Relaxed surfaces of BeO (Fm-3m)

Miller indices refer to the conventional cell with roughly a = 3.6 Å. A slab's termination, or an adsorbate's site, needn't be the most stable one. Unless it was free, the lattice is the bulk crystal's, which may come from another functional.

A (331) slab (30 Be and 30 O atoms), relaxed in r2SCAN with the first 22 atoms held:
60
Lattice="5.1181 0 0 1.2795 5.5774 0 0 0 25.8741" pbc="T T F"
Be 2.559 4.697 10.861
Be 5.118 4.697 10.861
O 2.559 2.935 11.277
O 5.118 2.935 11.277
Be 2.559 1.174 11.692
Be 5.118 1.174 11.692
O 1.28 4.99 12.107
O 3.839 4.99 12.107
Be 1.28 3.229 12.522
Be 3.839 3.229 12.522
O 1.28 1.468 12.937
O 3.839 1.468 12.937
Be 2.559 5.284 13.352
Be 5.118 5.284 13.352
O 2.559 3.523 13.767
O 5.118 3.523 13.767
Be 2.559 1.761 14.182
Be 5.118 1.761 14.182
O 0 0 14.598
O 2.559 0 14.598
Be 1.28 3.816 15.013
Be 3.839 3.816 15.013
O 4.04 3.051 6.533
Be 1.469 5.297 6.539
O 1.278 0.744 6.617
O 3.893 0.242 6.818
O 1.413 3.745 6.965
Be 4.918 4.15 7.188
Be 4.074 1.767 7.367
Be 1.235 2.122 7.391
Be 2.459 0.313 7.531
Be 2.908 3.538 7.55
O 2.645 1.944 8.293
O 3.727 4.58 8.383
O 5.217 1.936 8.581
Be 5.111 0.537 9.497
O 1.095 4.449 9.621
Be 5.53 3.032 9.718
Be 2.651 1.714 9.835
O 1.336 0.763 10.423
O 3.815 0.821 10.467
O 1.304 2.115 15.407
O 3.782 2.172 15.451
Be 2.467 1.221 16.039
Be 5.985 5.481 16.156
O 5.302 4.064 16.253
Be 5.125 2.399 16.377
O 5.019 0.999 17.293
O 2.671 3.933 17.491
O 2.473 0.991 17.581
Be 2.66 2.623 18.343
Be 3.489 4.975 18.325
Be 3.883 0.813 18.483
Be 1.045 1.168 18.507
Be 1.48 4.363 18.686
O 4.984 4.768 18.909
O 1.225 2.694 19.057
O 3.84 2.192 19.257
Be 4.929 3.215 19.335
O 2.358 5.462 19.341

A (331) slab (15 Be and 15 O atoms), relaxed in r2SCAN with the first 12 atoms held:
30
Lattice="2.5591 0 0 1.2795 5.5774 0 0 0 25.459" pbc="T T F"
Be 1.28 2.642 10.446
O 1.28 0.881 10.861
Be 2.559 4.697 11.277
O 2.559 2.935 11.692
Be 2.559 1.174 12.107
O 1.28 4.99 12.522
Be 1.28 3.229 12.937
O 1.28 1.468 13.352
Be 2.559 5.284 13.767
O 2.559 3.523 14.182
Be 2.559 1.761 14.598
O 0 0 15.013
O 2.559 1.023 6.115
Be 1.279 1.839 6.24
O 1.279 3.234 6.91
Be 1.279 5.445 7.122
Be 2.559 3.366 7.816
O 2.559 5.208 7.977
O 2.559 2.552 9.201
Be 2.559 5.418 9.506
O 1.279 4.528 10.153
Be 1.28 3.555 15.25
O 1.279 2.066 15.727
Be 1.279 0.551 15.985
O 2.558 4.059 17.315
Be 1.279 4.808 17.843
Be 2.558 2.785 18.256
O 1.279 2.27 18.847
Be 1.278 0.79 19.231
O 1.278 5.56 19.184

A (210) slab (30 Be and 30 O atoms), relaxed in r2SCAN with the first 24 atoms held:
60
Lattice="3.6191 0 0 0 8.0925 0 0 0 25.5588" pbc="T T F"
O 0 0 10.756
Be 1.81 0 10.756
Be 0 4.046 10.756
O 1.81 4.046 10.756
Be 0 1.619 11.566
O 1.81 1.619 11.566
O 0 5.665 11.566
Be 1.81 5.665 11.566
O 0 3.237 12.375
Be 1.81 3.237 12.375
Be 0 7.283 12.375
O 1.81 7.283 12.375
O 0 0.809 13.184
Be 1.81 0.809 13.184
Be 0 4.856 13.184
O 1.81 4.856 13.184
Be 0 2.428 13.993
O 1.81 2.428 13.993
O 0 6.474 13.993
Be 1.81 6.474 13.993
Be 0 0 14.803
O 1.81 0 14.803
O 0 4.046 14.803
Be 1.81 4.046 14.803
O 1.81 2.091 6.128
Be 0 2.196 6.274
O 0 3.777 6.474
Be 1.81 3.624 6.602
O 1.81 7.369 7.188
Be 1.81 0.943 7.371
O 0 0.972 7.397
Be 0 7.417 7.358
Be 0 4.483 7.953
O 1.81 4.454 8.006
O 0 6.144 8.386
Be 1.81 6.18 8.363
Be 0 1.75 8.814
O 1.81 1.651 8.904
O 0 3.309 9.284
Be 1.81 3.313 9.299
Be 0 6.641 10.021
O 1.81 6.628 9.96
Be 0 5.497 15.538
O 1.81 5.51 15.599
O 0 0.737 16.275
Be 1.81 0.733 16.259
Be 0 2.296 16.745
O 1.81 2.395 16.655
O 0 5.995 17.173
Be 1.81 5.958 17.195
Be 0 7.656 17.605
O 1.81 7.685 17.552
O 0 3.074 18.162
Be 1.81 3.103 18.187
Be 0 4.722 18.2
O 1.81 4.77 18.37
Be 1.81 0.422 18.957
O 0 0.27 19.085
Be 0 1.85 19.284
O 1.81 1.955 19.43
